Relaxed surfaces of Gd2Si2O7 (P-1)

Miller indices refer to the conventional cell with roughly a = 6.7 Å, b = 6.7 Å, c = 12.1 Å, alpha = 94.3°, beta = 90.6°, gamma = 91.4°. A slab's termination, or an adsorbate's site, needn't be the most stable one. Unless it was free, the lattice is the bulk crystal's, which may come from another functional.

A (101) slab (16 Gd, 56 O and 16 Si atoms), relaxed in r2SCAN with the first 36 atoms held:
88
Lattice="6.7131 0 0 -0.6804 13.9119 0 0 0 28.2341" pbc="T T F"
O 3.048 2.797 11.77
O 4.794 0.682 12.013
O 0.502 4.213 12.118
O 5.997 12.1 12.089
Gd 1.048 8.398 12.19
O 5.583 9.306 12.273
O 3.758 5.335 12.425
O 1.429 13.666 12.48
O 6.218 6.582 12.574
Si 3.525 3.863 13.031
O 0.613 1.64 13.507
O 1.492 10.437 13.499
O 3.757 11.984 13.508
O 4.823 3.062 13.607
Gd 4.354 7.374 13.76
Si 1.664 0.449 13.934
O 2.058 7.506 14.038
Gd 5.933 10.764 13.988
Gd 5.243 0.607 14.246
O 2.405 3.865 14.196
Si 2.8 10.923 14.3
Gd 0.109 3.997 14.474
O -0.359 8.309 14.627
O 2.972 0.934 14.735
O 3.85 9.731 14.728
O 0.026 13.299 14.726
Si 0.938 7.508 15.203
O 4.958 4.79 15.66
O 0.706 6.037 15.809
O 2.355 11.617 15.754
O 5.594 2.066 15.961
Gd 3.416 2.974 16.044
O 3.962 7.159 16.116
O 4.499 13.183 16.145
O -0.331 10.69 16.221
O 1.416 8.574 16.465
O 5.118 0.813 7.616
O 1.731 13.898 7.734
O 2.2 10.535 8.216
Gd -0.432 13.605 8.192
Si 3.862 0.173 8.403
Gd 4.287 10.401 8.52
O -0.297 11.359 8.566
O 3.966 12.699 8.973
Si 1.046 10.723 9.316
O 4.686 8.376 9.645
O 3.451 0.973 9.858
O 5.653 5.466 10.217
O 0.795 9.468 10.236
O 0.504 0.115 10.356
O 5.468 2.64 10.413
Gd 3.668 6.272 10.419
O 1.466 12 10.439
O 3.908 10.52 10.669
O 1.416 6.354 10.81
Si 4.238 1.852 11.008
Si 4.501 9.089 11.1
Gd 0.67 2.245 11.323
Gd 3.625 12.586 11.292
Si 0.057 5.616 11.361
Si 0.433 12.896 11.356
O 3.392 8.117 11.801
O 1.071 3.255 16.433
Si 4.407 5.755 16.873
Gd 3.794 9.126 16.911
Si 3.35 12.387 16.879
Gd 0.158 12.697 16.942
Si -0.038 2.282 17.134
Si 0.225 9.519 17.226
O 3.048 5.018 17.424
O 0.556 0.852 17.565
Gd 0.796 5.1 17.815
O 5.709 8.732 17.821
O 2.318 13.283 17.795
O 3.959 11.257 17.878
O 3.669 1.903 17.998
O 5.524 5.905 18.018
O 1.012 10.398 18.376
O 6.49 2.995 18.589
Si 3.417 0.648 18.918
O -0.183 12.584 19.261
O 4.76 0.013 19.668
Gd 0.177 0.971 19.714
Si 0.602 11.198 19.831
O 2.264 0.837 20.018
Gd 4.215 11.678 20.043
O 2.053 11.386 20.5
O 6.059 10.558 20.618

A (10-2) slab (24 Gd, 84 O and 24 Si atoms), relaxed in r2SCAN with the first 50 atoms held:
132
Lattice="6.7131 0 0 -1.2137 17.8906 0 0 0 29.0718" pbc="T T F"
O 0.677 3.547 12.095
O 5.357 11.043 12.207
O 2.452 5.397 12.252
O 0.142 6.848 12.347
O 3.048 12.493 12.302
O 4.823 14.343 12.459
O 3.094 2.793 12.745
Gd 0.769 11.802 12.745
Gd 5.39 2.492 12.81
O 4.615 8.203 12.78
Si 1.974 3.927 13.006
O 1.094 17.227 13.014
Si 4.15 11.561 13.11
Gd 3.416 16.697 13.096
O 0.541 1.158 13.315
O 4.997 4.738 13.552
O 3.213 10.309 13.645
O 0.613 13.924 13.822
Si 3.658 8.736 13.993
O 5.594 16.411 13.961
Si -0.127 17.703 14.021
Gd 0.078 8.396 14.077
O 2.35 7.846 14.285
O 4.794 12.253 14.418
O 4.794 0.73 14.495
O 1.742 4.186 14.576
O 0.528 10.554 14.654
O 2.972 14.961 14.787
Gd 5.243 14.411 14.995
Si 5.449 5.104 15.051
O -0.272 6.396 15.111
Si 1.664 14.071 15.079
O 4.709 8.883 15.25
O 2.109 12.498 15.427
O 1.538 0.178 15.519
O 5.994 3.759 15.757
Gd 1.906 6.11 15.976
Si 1.171 11.246 15.962
Si 4.561 0.989 16.066
O 4.227 5.58 16.058
O 3.441 2.124 16.327
Gd 1.145 2.425 16.262
Gd 4.553 11.005 16.327
O 0.706 14.604 16.291
O 0.499 8.463 16.613
O 5.179 15.959 16.725
O 2.274 10.313 16.77
O 2.87 17.41 16.819
O -0.035 11.764 16.864
O 5.859 1.369 16.977
O 5.551 6.413 7.504
O 2.924 7.243 7.832
O 0.609 16.956 7.914
O 3.053 15.754 8.233
Gd 0.771 7.1 8.275
Gd 5.285 15.942 8.397
O 5.197 3.235 8.492
Si 4.276 6.646 8.468
O 1.314 12.14 8.589
O -0.696 13.952 8.598
Si 1.97 16.828 8.794
Gd 3.401 12.035 8.861
O 4.423 0.192 9.082
O 3.737 5.307 9.328
O 5.591 11.415 9.312
Si -0.017 12.666 9.328
O 0.768 8.972 9.392
Si 4.057 3.686 9.52
O 2.653 2.888 9.746
Gd 0.301 3.447 9.714
O 4.951 7.492 9.746
O 0.78 5.714 10.067
O 3.704 13.664 10.087
O 3.16 10.069 10.182
Si 5.46 0.242 10.34
O -0.011 1.31 10.321
O 1.289 16.843 10.324
Gd 5.47 9.533 10.535
Si 1.879 9.163 10.576
O 4.955 16.665 10.611
O 4.976 3.818 10.918
O 0.358 13.089 10.89
O 2.349 7.624 11.007
Gd 2.178 1.11 11.402
Si 1.376 6.365 11.446
Si 3.513 13.96 11.622
O 4.552 0.635 11.656
Gd 4.711 6.062 11.68
Gd 0.178 15.333 11.735
O 0.94 9.731 11.793
O 2.384 15.029 11.97
O 2.938 7.778 17.102
Gd 5.143 7.474 17.337
O 4.382 13.075 17.278
O 1.983 4.281 17.416
Si 1.809 8.846 17.45
Gd 0.611 16.744 17.392
Si 3.946 16.442 17.625
Gd 4.357 3.806 17.67
O 2.973 15.183 18.065
O 1.559 1.098 18.154
O 4.964 9.718 18.181
O 0.367 6.141 18.461
Gd -0.148 13.274 18.537
Si 3.443 13.643 18.496
Si 1.075 4.674 18.732
O 4.033 5.964 18.748
O -0.166 3.606 18.751
O 2.161 12.737 18.89
O 1.617 9.142 18.985
O 4.542 17.093 19.005
O 3.883 2.028 19.326
O 0.37 15.315 19.325
Gd 6.234 1.469 19.358
Si 2.478 1.23 19.552
Si 5.339 10.141 19.744
O 4.554 13.835 19.68
O 1.585 17.499 19.744
O -0.269 11.392 19.76
O 2.113 4.724 19.99
Gd 1.921 10.772 20.211
Si 3.352 5.979 20.277
O 6.018 8.855 20.474
O 4.008 10.667 20.483
O 1.339 1.681 20.58
Si 1.046 16.16 20.604
Gd 0.037 6.865 20.675
O 2.269 7.053 20.839
Gd 4.551 15.707 20.797
O 4.713 5.851 21.158
O 2.398 15.564 21.24
O -0.229 16.394 21.567

A (10-2) slab (40 Gd, 140 O and 40 Si atoms), relaxed in r2SCAN with the first 50 atoms held:
220
Lattice="6.7131 0 0 -1.2137 17.8906 0 0 0 38.1067" pbc="T T F"
O 0.499 8.463 16.613
O 5.179 15.959 16.725
O 2.274 10.313 16.77
O 2.87 17.41 16.819
O -0.035 11.764 16.864
O 5.859 1.369 16.977
Gd 5.213 7.408 17.328
O 2.916 7.709 17.262
O 4.438 13.119 17.298
Gd 0.591 16.718 17.262
O 2.13 4.253 17.532
Si 1.797 8.844 17.523
Gd 4.452 3.723 17.613
Si 3.973 16.477 17.627
O 0.363 6.074 17.832
O 4.82 9.655 18.07
O 3.035 15.225 18.163
O 1.649 0.95 18.339
O -0.084 3.437 18.479
Si 0.908 4.728 18.538
Si 3.48 13.652 18.51
Gd -0.099 13.312 18.594
O 2.172 12.762 18.802
O 4.616 17.169 18.935
O 4.616 5.647 19.013
O 1.564 9.102 19.094
O 0.35 15.47 19.171
O 4.008 1.987 19.304
Gd 6.279 1.437 19.512
Si 2.7 1.097 19.596
Si 5.271 10.02 19.568
O -0.45 11.312 19.628
O 4.531 13.799 19.768
O 1.931 17.414 19.944
O 1.36 5.094 20.037
O 5.817 8.675 20.274
Gd 1.728 11.026 20.494
Si 0.993 16.162 20.479
Si 4.383 5.905 20.583
O 4.05 10.496 20.575
O 1.742 1.629 20.809
O 3.263 7.04 20.845
Gd 0.967 7.341 20.779
Gd 4.375 15.921 20.845
O 0.321 13.38 21.13
O 6.215 2.985 21.242
O 3.906 4.435 21.337
O 2.096 15.23 21.287
O -0.213 16.68 21.382
O 5.681 6.285 21.494
O 5.513 6.428 7.468
O 1.151 16.974 7.627
O 2.852 7.16 7.815
Gd 0.702 7.176 8.27
Si 4.251 6.681 8.442
O 3.287 15.468 8.382
O 5.173 3.191 8.534
O 1.521 12.751 8.512
Gd 3.635 13.278 8.465
O -0.686 14.303 8.638
Gd -0.727 16.429 8.59
Si 2.26 16.667 8.766
O 5.691 11.75 8.994
Si 0.094 12.95 9.226
O 3.405 17.856 9.156
O 3.822 5.335 9.387
O 0.724 9.047 9.396
Si 4.076 3.696 9.584
Gd 0.282 3.422 9.727
O 4.921 7.624 9.654
O 2.668 2.896 9.789
O 0.77 5.664 9.972
O 0.157 1.143 10.092
O 1.16 16.6 10.058
Gd 5.301 9.872 10.219
O 3.112 10.023 10.331
Si 5.587 0.204 10.466
O 3.891 13.402 10.468
Si 1.807 9.17 10.622
O 0.331 13.208 10.863
O 5.074 16.671 10.885
O 4.997 3.78 10.978
O 2.281 7.59 10.982
Gd 2.216 1.173 11.422
Si 1.342 6.304 11.365
Gd 4.66 6.193 11.588
O 4.626 0.716 11.672
O 0.855 9.71 11.853
Si 3.511 13.901 11.898
Gd 0.161 15.32 11.881
O 2.416 15.062 12.01
O 0.715 3.421 12.051
O 5.225 11.081 12.143
O 2.417 5.327 12.164
O 0.101 6.751 12.253
Gd 0.613 11.835 12.662
O 2.941 12.505 12.667
O 4.798 14.416 12.735
O 3.086 2.721 12.792
O 4.629 8.122 12.85
Gd 5.372 2.626 13.049
Si 1.986 3.898 12.978
O 1.194 17.277 13.026
O 0.536 1.094 13.162
Si 4.111 11.487 13.213
Gd 3.489 16.707 13.179
O 4.884 4.897 13.494
O 3.275 10.226 13.809
O 0.625 13.907 13.87
O -1.025 16.415 13.943
Gd 0.088 8.373 13.988
Si -0.074 17.736 13.987
Si 3.688 8.634 14.062
O 2.347 7.779 14.312
O 4.908 12.186 14.437
O 4.819 0.717 14.533
O 1.724 4.165 14.542
O 0.563 10.568 14.615
O 2.97 14.988 14.873
Si 5.412 5.142 14.988
O -0.242 6.37 15.094
Si 1.68 14.058 15.13
Gd 5.254 14.366 15.063
O 4.746 8.783 15.314
O 1.529 0.237 15.499
O 5.914 3.682 15.54
O 2.143 12.51 15.512
Si 1.171 11.242 15.949
Gd 1.904 6.126 15.97
Si 4.555 0.989 16.091
O 4.249 5.566 16.083
O 3.432 2.122 16.335
Gd 1.139 2.446 16.267
Gd 4.541 10.964 16.324
O 0.698 14.598 16.328
O 5.482 0.15 21.779
Gd 1.639 3.784 21.783
Gd 5.041 12.302 21.839
O 2.747 12.626 21.772
O 1.931 9.182 22.024
Si 1.625 13.759 22.016
Gd 4.276 8.623 22.136
Si 5.009 3.506 22.157
O 4.037 2.239 22.595
O 0.266 11.067 22.567
O 4.651 14.512 22.608
O 1.434 5.966 22.792
Gd 0.926 0.382 23.043
Si 4.5 0.691 22.976
O -0.291 8.379 23.013
Si 0.768 9.607 23.119
O 1.996 17.651 23.233
O 5.617 4.181 23.492
O 4.456 10.584 23.565
O 1.36 14.032 23.574
O 1.272 2.563 23.67
O 3.832 6.969 23.794
Si 2.491 6.114 24.045
Gd 6.092 6.376 24.119
Si 5.04 14.903 24.12
O 5.555 0.842 24.236
O -0.722 16.224 24.164
O 2.905 4.523 24.297
O 1.295 9.851 24.612
Si 2.069 3.261 24.894
O 5.644 13.655 24.945
Gd 1.477 15.932 24.928
Si 4.193 10.851 25.129
Gd 0.808 12.123 25.057
O 3.772 15.362 25.081
O 1.551 6.627 25.257
O 3.094 12.028 25.314
O 1.381 0.333 25.372
O 3.238 2.244 25.44
Gd 5.567 2.914 25.444
O 6.079 7.998 25.854
O 3.763 9.422 25.942
O 0.955 3.668 25.963
O 5.465 11.328 26.055
O 2.55 17.577 26.097
Si 2.669 0.848 26.209
Gd 4.805 17.319 26.226
O 5.325 5.039 26.254
O 1.553 14.032 26.435
Gd 1.52 8.556 26.519
Si 4.838 8.444 26.742
Gd 3.964 13.575 26.685
O 3.898 7.159 27.125
O 1.183 10.969 27.129
O 5.849 1.541 27.244
O -0.108 15.969 27.222
Si 4.373 5.578 27.485
O 2.289 1.346 27.639
Si 0.593 14.545 27.641
O 3.068 4.725 27.775
Gd 0.879 4.877 27.887
O -0.69 13.606 28.014
O 3.806 16.04 28.049
O 5.41 9.085 28.135
O 3.512 11.853 28.318
Gd 5.898 11.327 28.379
O 1.259 7.124 28.452
Si 2.104 11.052 28.523
O 5.456 5.702 28.71
O 2.358 9.413 28.72
Si 6.086 1.799 28.881
O 1.561 14.783 28.951
O 0.489 2.998 29.113
Si 2.706 15.972 29.34
O 0.152 0.446 29.468
Gd -1.019 16.21 29.516
Gd 2.544 1.471 29.642
O 4.659 1.998 29.595
O 1.006 11.557 29.573
Si 1.929 8.068 29.664
O 1.679 17.171 29.725
Gd 5.478 7.573 29.836
O 3.327 7.589 30.292
O 3.815 15.665 30.48
O 0.667 8.321 30.639

A (20-1) slab (32 Gd, 112 O and 32 Si atoms), relaxed in r2SCAN with the first 70 atoms held:
176
Lattice="6.7131 0 0 -1.8941 25.0207 0 0 0 28.2585" pbc="T T F"
O 5.405 17.195 11.9
Si 1.797 4.592 12.024
Si 1.171 7.458 12.012
O 1.314 18.861 11.991
O 4.321 22.674 11.977
O 1.36 0.079 12.106
Gd -0.958 19.436 12.114
O 2.274 6.236 12.187
Gd 4.553 7.057 12.189
O 2.109 8.8 12.241
Si 2.622 19.767 12.228
O 3.191 15.996 12.254
Gd 0.87 16.486 12.473
Gd 3.416 13.592 12.556
Si 1.664 10.311 12.801
O 1.094 14.082 12.774
O 2.177 21.278 12.788
Gd -0.267 23.02 12.839
O 2.012 23.842 12.842
O 4.82 4.978 12.923
Gd 5.243 10.642 12.914
Si 4.383 0.465 13.004
O 2.972 11.217 13.037
Si 3.115 22.62 13.016
O -0.035 7.404 13.052
O 5.594 12.883 13.129
O 3.673 19.21 13.364
O 1.564 3.959 13.484
O 3.263 1.277 13.839
O -0.508 20.938 13.768
Gd 0.967 1.566 13.947
Si -0.127 13.937 13.878
O 5.681 0.291 13.976
O -0.673 15.45 14.013
O 0.706 10.102 14.108
O 5.817 2.96 14.245
O 4.438 8.309 14.15
Gd 4.177 16.845 14.312
O -0.537 18.119 14.282
Si 5.271 4.474 14.38
O 1.881 17.133 14.42
O 3.758 22.493 14.49
O 3.58 14.451 14.774
O -0.423 24.221 14.894
O 6.263 5.527 15.13
O 2.172 7.193 15.221
O 5.179 11.006 15.207
Si 0.135 20.811 15.243
Gd -0.099 7.768 15.345
O 0.324 13.432 15.336
Si 0.761 17.946 15.254
O 1.238 19.589 15.417
Gd 3.517 20.411 15.419
O 4.05 4.328 15.484
Si 3.48 8.1 15.458
O 1.073 22.153 15.471
Gd 1.728 4.818 15.703
Gd 4.274 1.925 15.786
O 1.953 2.414 16.005
O 3.035 9.61 16.018
Si 0.628 23.664 16.031
Gd 0.591 11.353 16.069
O 2.87 12.174 16.072
Gd 4.207 23.995 16.144
Si 3.973 10.953 16.246
Si 3.347 13.818 16.235
O 3.784 18.331 16.153
O -1.071 20.757 16.282
O 1.936 24.57 16.267
O 6.452 1.216 16.359
O 2.159 15.505 7.841
O 5.677 1.004 7.914
O 5.021 6.187 7.856
O -0.56 15.809 8.005
O 4.158 20.644 8.094
O 0.337 3.524 8.167
Gd 4.17 14.879 8.398
O 4.106 12.754 8.531
O -0.132 22.434 8.511
Si 6.064 2.349 8.644
O 1.209 17.789 8.593
O 5.554 9.25 8.689
Si 0.885 15.992 8.661
O 2.515 5.375 8.764
Gd 3.507 18.912 8.873
Gd 0.124 5.859 9.025
Si 3.89 6.232 8.982
O 0.434 11.916 9.011
Si 0.442 19.035 9.143
O 1.391 20.303 9.099
O 4.639 2.906 9.24
Gd 2.337 3.142 9.232
O 3.428 7.769 9.424
Gd 0.734 9.993 9.511
O 3.187 10.39 9.541
Gd 2.632 25.017 9.539
Si 0.922 21.921 9.553
Gd 4.649 22.07 9.596
O 2.383 0.747 9.685
Si 4.318 9.154 9.669
O 3.853 16.843 9.741
O 2.29 22.77 9.702
O -0.959 19.066 9.766
Si 3.634 12.008 9.853
O 4.811 24.356 9.921
O 0.204 1.914 10.161
O 4.77 5.668 10.298
O 0.873 15.664 10.256
Si 1.004 0.433 10.5
O 0.609 7.473 10.496
O 2.478 12.866 10.627
Gd 0.139 13.154 10.656
O 4.867 14.706 10.807
O 3.594 19.948 10.933
O 0.048 21.649 10.945
O 0.53 4.554 11.001
O 4.821 11.89 10.961
Si 4.361 16.217 11.117
O 4.833 9.072 11.221
O 2.921 3.688 11.274
Gd 5.181 3.457 11.382
O 4.708 1.088 11.568
O 0.619 10.877 11.674
O 4.525 7.533 16.585
O 0.436 17.322 16.691
Gd -0.037 14.953 16.877
O 0.311 9.338 17.037
O 2.222 14.722 16.985
Si 0.783 2.193 17.141
O 0.323 6.52 17.298
O 4.614 13.856 17.257
O 3.202 21.782 17.314
O -0.344 23.483 17.326
O 0.277 3.705 17.452
Gd 5.004 5.256 17.603
O 2.666 5.544 17.631
O 4.535 10.938 17.763
Si 4.14 17.977 17.759
O 4.271 2.746 18.003
O 0.374 12.742 17.961
O 4.939 16.497 18.097
O 5.152 19.075 18.337
Si 1.509 6.402 18.405
O 1.291 1.567 18.518
O 4.209 24.365 18.493
Si 0.826 9.257 18.59
O 2.761 17.663 18.574
O 0.96 20.661 18.556
O 1.957 8.021 18.718
Gd 4.41 8.417 18.747
Gd 0.618 18.414 18.719
Gd -1.4 21.361 18.662
Si 2.328 21.51 18.706
O 1.716 10.642 18.835
Gd 2.807 15.269 19.026
O 0.505 15.504 19.018
Si 2.808 24.396 19.116
O 4.71 6.494 19.248
Gd 5.019 12.552 19.234
O 1.859 23.128 19.16
Si 1.254 12.178 19.276
Gd -0.257 24.519 19.386
O 2.629 13.035 19.494
Si 4.259 2.418 19.598
O -0.41 9.16 19.569
Si -0.92 16.062 19.614
O 3.935 0.621 19.665
O 1.037 5.656 19.728
O 3.382 20.997 19.748
Gd 0.974 3.531 19.86
O 4.807 14.887 20.091
O -0.908 22.787 20.164
O 5.704 2.602 20.253
O -0.534 17.407 20.345
O 2.985 2.905 20.417
O 0.123 12.224 20.403

A (21-1) slab (32 Gd, 112 O and 32 Si atoms), relaxed in r2SCAN with the first 88 atoms held:
176
Lattice="13.4478 0 0 -6.0121 13.9104 0 0 0 29.5259" pbc="T T F"
Gd 9.259 1.471 11.968
O 2.453 7.125 11.976
O 8.956 7.614 12.117
O -0.383 7.891 12.085
Si 1.85 11.391 12.193
O 11.304 2.384 12.386
Si -0.366 9.479 12.38
O 4.375 3.018 12.608
O 1.029 12.692 12.606
O 6.587 1.396 12.658
Gd 2.006 2.363 12.773
Gd 7.092 6.636 12.825
O 1.229 9.977 12.786
O 7.649 10.283 12.776
O 3.368 11.398 12.848
Gd 0.392 5.895 12.97
O -0.054 1.103 13.063
O -2.055 5.346 13.051
O 5.068 9.093 13.135
Si -2.445 12.828 13.1
O -3.488 11.597 13.165
Si 4.351 12.701 13.209
Si 5.674 2.52 13.416
Si -0.978 2.393 13.525
O 0.065 3.624 13.461
O 4.957 6.128 13.491
O 2.644 0.208 13.563
O -1.368 9.875 13.574
Gd -3.815 9.326 13.655
O 6.657 3.823 13.778
O 2.376 4.938 13.849
O 8.797 5.245 13.839
Gd 2.933 8.585 13.8
Gd -5.428 12.858 13.853
O 8.996 2.529 14.019
O 5.65 12.203 14.017
O 3.438 13.825 13.967
Si 10.391 5.742 14.246
O -1.279 12.837 14.239
Si 8.175 3.831 14.433
O -3.04 7.33 14.541
O 1.069 7.607 14.508
O 7.573 8.096 14.65
Gd 0.766 13.75 14.657
O 5.375 1.823 14.876
Gd 6.169 10.08 14.869
O 11.879 2.312 15.018
O 2.54 2.589 14.985
Si 4.773 6.089 15.093
Si 2.557 4.177 15.28
O 8.215 10.992 15.287
O 3.952 7.39 15.507
O 1.286 11.626 15.509
O 3.498 10.004 15.559
Gd 10.015 1.334 15.726
O 4.152 4.675 15.687
O 10.572 4.981 15.676
O 6.291 6.096 15.748
Gd -1.084 10.972 15.673
Gd 3.315 0.593 15.871
O 0.868 0.044 15.952
O 7.991 3.791 16.035
Si 0.478 7.526 16.001
O -3.144 9.711 15.963
O -0.565 6.295 16.065
Si 7.274 7.4 16.11
Si 2.585 11.128 16.317
O 7.88 0.826 16.391
Si -4.067 11.002 16.425
O -3.024 12.232 16.361
O 1.555 4.573 16.475
O -0.445 8.817 16.463
Gd -0.892 4.024 16.556
Gd 5.856 3.283 16.7
O 3.567 12.431 16.678
O -0.713 13.546 16.75
O 5.707 13.853 16.74
Gd -2.506 7.556 16.753
O 8.573 6.901 16.917
O 6.361 8.523 16.868
O 5.907 11.138 16.92
Si -0.134 0.44 17.146
O 1.644 7.535 17.139
Si 5.086 12.439 17.333
O -0.117 2.028 17.441
O 3.992 2.305 17.409
O 10.495 2.794 17.55
Gd 3.689 8.448 17.557
O 4.99 2.544 7.73
Gd 2.955 3.483 7.834
O 2.311 1.572 8.362
O 1.188 4.434 8.666
O 7.43 4.666 8.74
O -3.054 12.962 9.188
Si 5.12 2.5 9.316
Gd 6.355 6.508 9.33
O 8.228 7.463 9.526
Si 2.81 0.603 9.561
O 1.415 7.955 9.645
O 4.207 3.778 9.765
O 3.853 6.604 9.832
O 4.426 1.102 9.93
O 6.627 2.465 10.004
Gd -0.793 7.773 9.99
Si 7.498 3.905 10.136
Si 0.596 4.224 10.127
O -2.924 8.828 10.196
O -0.514 3.003 10.269
O 10.55 6.356 10.272
O 8.473 10.685 10.27
Si 2.777 7.695 10.441
Gd -2.898 11.127 10.375
Si 9.485 7.601 10.514
O 1.679 11.744 10.606
O 8.956 3.388 10.737
O -0.304 5.523 10.671
O 1.775 0.931 10.821
Gd 0.13 13.469 10.848
Gd 12.892 0.694 10.931
O 3.667 9.049 10.85
O 5.859 10.457 10.902
Gd 11.114 4.424 11.047
O -0.776 10.117 10.95
O 6.733 5.01 11.129
O 6.01 7.76 11.176
O 1.759 4.131 11.286
Si 7.351 10.977 11.346
Si 5.17 9.114 11.501
O 7.357 12.607 11.622
O -1.786 12.836 11.637
Gd 3.832 5.111 11.682
O 4.672 13.614 11.816
O 2.264 10.215 17.71
Gd 9.116 4.808 17.844
O -4.726 10.994 17.888
O -0.421 11.222 17.904
Si 7.778 0.805 18.024
O -2.259 5.788 18.24
Si -0.415 12.852 18.18
O 6.938 2.159 18.349
O 6.215 4.909 18.396
Gd 1.834 5.495 18.478
Gd 0.056 9.225 18.595
O 1.077 13.373 18.624
O -5.736 13.713 18.575
O 9.281 0.871 18.676
O -2.274 8.988 18.705
Gd 6.806 10.361 18.678
O 3.992 6.532 18.789
O -0.196 4.397 18.854
O 5.257 12.086 18.92
Si 3.463 2.318 19.012
Si 10.171 2.224 19.084
Gd -3.614 12.703 19.151
O 2.424 1.091 19.33
O 2.398 3.564 19.253
O 0.014 6.916 19.257
O -1.537 13.145 19.256
Si -1.096 5.695 19.399
Si 5.45 6.014 19.39
Gd 0.294 2.147 19.536
O 6.321 7.454 19.522
O 8.522 8.817 19.596
O 9.095 3.316 19.694
O 8.741 6.141 19.76
O 11.533 1.964 19.88
O 4.72 2.456 20
Si -3.31 9.317 19.965
Gd 6.593 3.411 20.195
Si 7.828 7.419 20.21
O -3.458 10.868 20.338
O 5.518 5.253 20.786
O -1.688 5.485 20.86
O -2.811 8.347 21.164
Gd 9.993 6.436 21.692
O 7.958 7.375 21.796

A (1-11) slab (24 Gd, 84 O and 24 Si atoms), relaxed in r2SCAN:
132
Lattice="9.3428 0 0 3.9671 12.8494 0 0 0 28.9509" pbc="T T F"
O 4.682 10.476 7.289
O 3.634 8.051 7.913
O 2.562 5.013 8.131
O 6.267 8.447 8.117
Si 4.796 9.124 8.164
O 10.537 11.045 8.263
O 7.614 4.652 8.388
Gd 7.705 6.865 8.384
Gd 4.848 11.922 8.807
Si 3.737 4.411 8.929
O 8.86 8.929 8.982
O 9.356 2.638 9.09
O 4.999 5.376 9.13
Gd 2.29 7.1 9.205
O 7.022 11.533 9.324
Gd 6.359 0.012 9.44
Si 7.993 3.457 9.385
Si 10.048 9.975 9.371
O 9.461 6.453 9.711
O 6.745 2.458 9.784
O 4.786 9.785 9.769
O 3.622 3.165 9.86
O 12.478 12.724 9.991
O 11.286 9.135 10.053
O 6.642 7.048 10.415
O 1.874 0.603 10.461
O 4.508 0.673 10.55
Gd 7.111 9.481 10.477
O 9.514 10.996 10.55
Si 5.324 6.163 10.569
Si 7.18 12.564 10.576
Gd 1.401 2.709 10.764
O 8.456 4.222 10.883
O 3.928 6.973 10.889
Si 9.415 5.541 11.02
O 1.6 5.015 11.221
Gd 5.298 2.511 11.581
Si 12.45 12.845 11.613
O 5.399 5.006 11.713
Gd 3.364 9.241 11.815
O 6.9 0.111 11.941
O 7.168 11.615 11.908
O 9.131 1.482 12.11
O 8.723 9.066 12.156
O 3.919 11.606 12.232
O 8.799 6.336 12.337
O 11.043 7.572 12.542
O 5.599 9.298 12.619
O 3.101 2.988 12.696
Gd 3.162 5.599 12.805
Si 9.456 7.821 12.841
Gd 9.359 11.358 12.822
O 7.009 2.9 13.074
Si 8.495 2.334 13.369
O 4.715 1.169 13.564
O 9.494 3.623 13.614
Gd 7.029 5.167 13.559
O 4.004 7.654 13.748
O 11.51 9.96 13.727
Gd 5.719 11.397 13.758
Si 3.315 1.936 13.935
Si 5.484 8.312 13.939
O 6.668 7.247 14.085
O 2.075 0.957 14.273
O 4.828 4.967 14.268
O 9.336 7.966 14.448
O 7.843 11.297 14.503
O 8.384 1.446 14.683
O 1.795 5.456 14.678
O 10.511 12.015 14.866
Si 9.897 4.477 15.016
Si 11.696 10.95 15.012
Gd 11.46 7.865 15.193
O 5.67 9.303 15.224
O 3.833 11.608 15.203
O 3.719 2.79 15.337
Gd 6.183 1.246 15.392
O 8.497 5.245 15.386
Si 4.717 4.079 15.581
O 6.203 3.513 15.877
Gd 0.707 0.815 16.146
Gd 7.82 7.905 16.129
Si 7.724 11.441 16.11
O 10.111 3.425 16.255
O 11.581 9.965 16.332
O 6.136 11.69 16.409
O 4.413 0.077 16.614
O 3.917 7.656 16.718
O 4.081 4.931 16.84
O 8.456 10.196 16.794
O 6.312 6.302 17.01
O 10.011 7.647 17.043
Gd 4.473 10.021 17.136
O 7.813 1.407 17.238
Si 4.729 6.417 17.338
Gd 7.914 3.902 17.37
O 2.269 1.398 17.73
Si 3.797 0.872 17.931
O 4.756 2.191 18.068
O 3.908 12.29 18.062
Gd 2.469 3.704 18.187
Si 7.888 0.25 18.381
O 8.704 5.74 18.401
Si 9.999 6.698 18.375
O 7.666 8.266 18.401
O 1.995 5.81 18.49
Gd 10.068 9.781 18.474
O 10.538 12.215 18.536
O 5.893 10.128 18.898
O 4.701 6.538 18.96
O 9.59 3.249 19.091
O 6.467 3.955 19.167
O 3.05 9.477 19.182
O 7.719 12.81 19.24
Gd 6.853 6.401 19.51
Si 5.219 2.956 19.565
O 10.157 7.73 19.627
Si 7.131 9.288 19.58
Gd 5.546 12.162 19.746
O 8.213 1.037 19.82
O 3.857 3.775 19.861
Si 9.475 2.002 20.022
O 8.319 10.333 19.969
Gd 2.989 7.34 20.144
O 5.598 1.761 20.563
Gd 9.474 12.398 20.567
O 6.642 8.218 20.688
O 1.307 1.401 20.82
Si 12.383 10.139 20.787
O 10.912 10.815 20.834
O 4.203 11.211 21.038
O 3.154 8.787 21.662
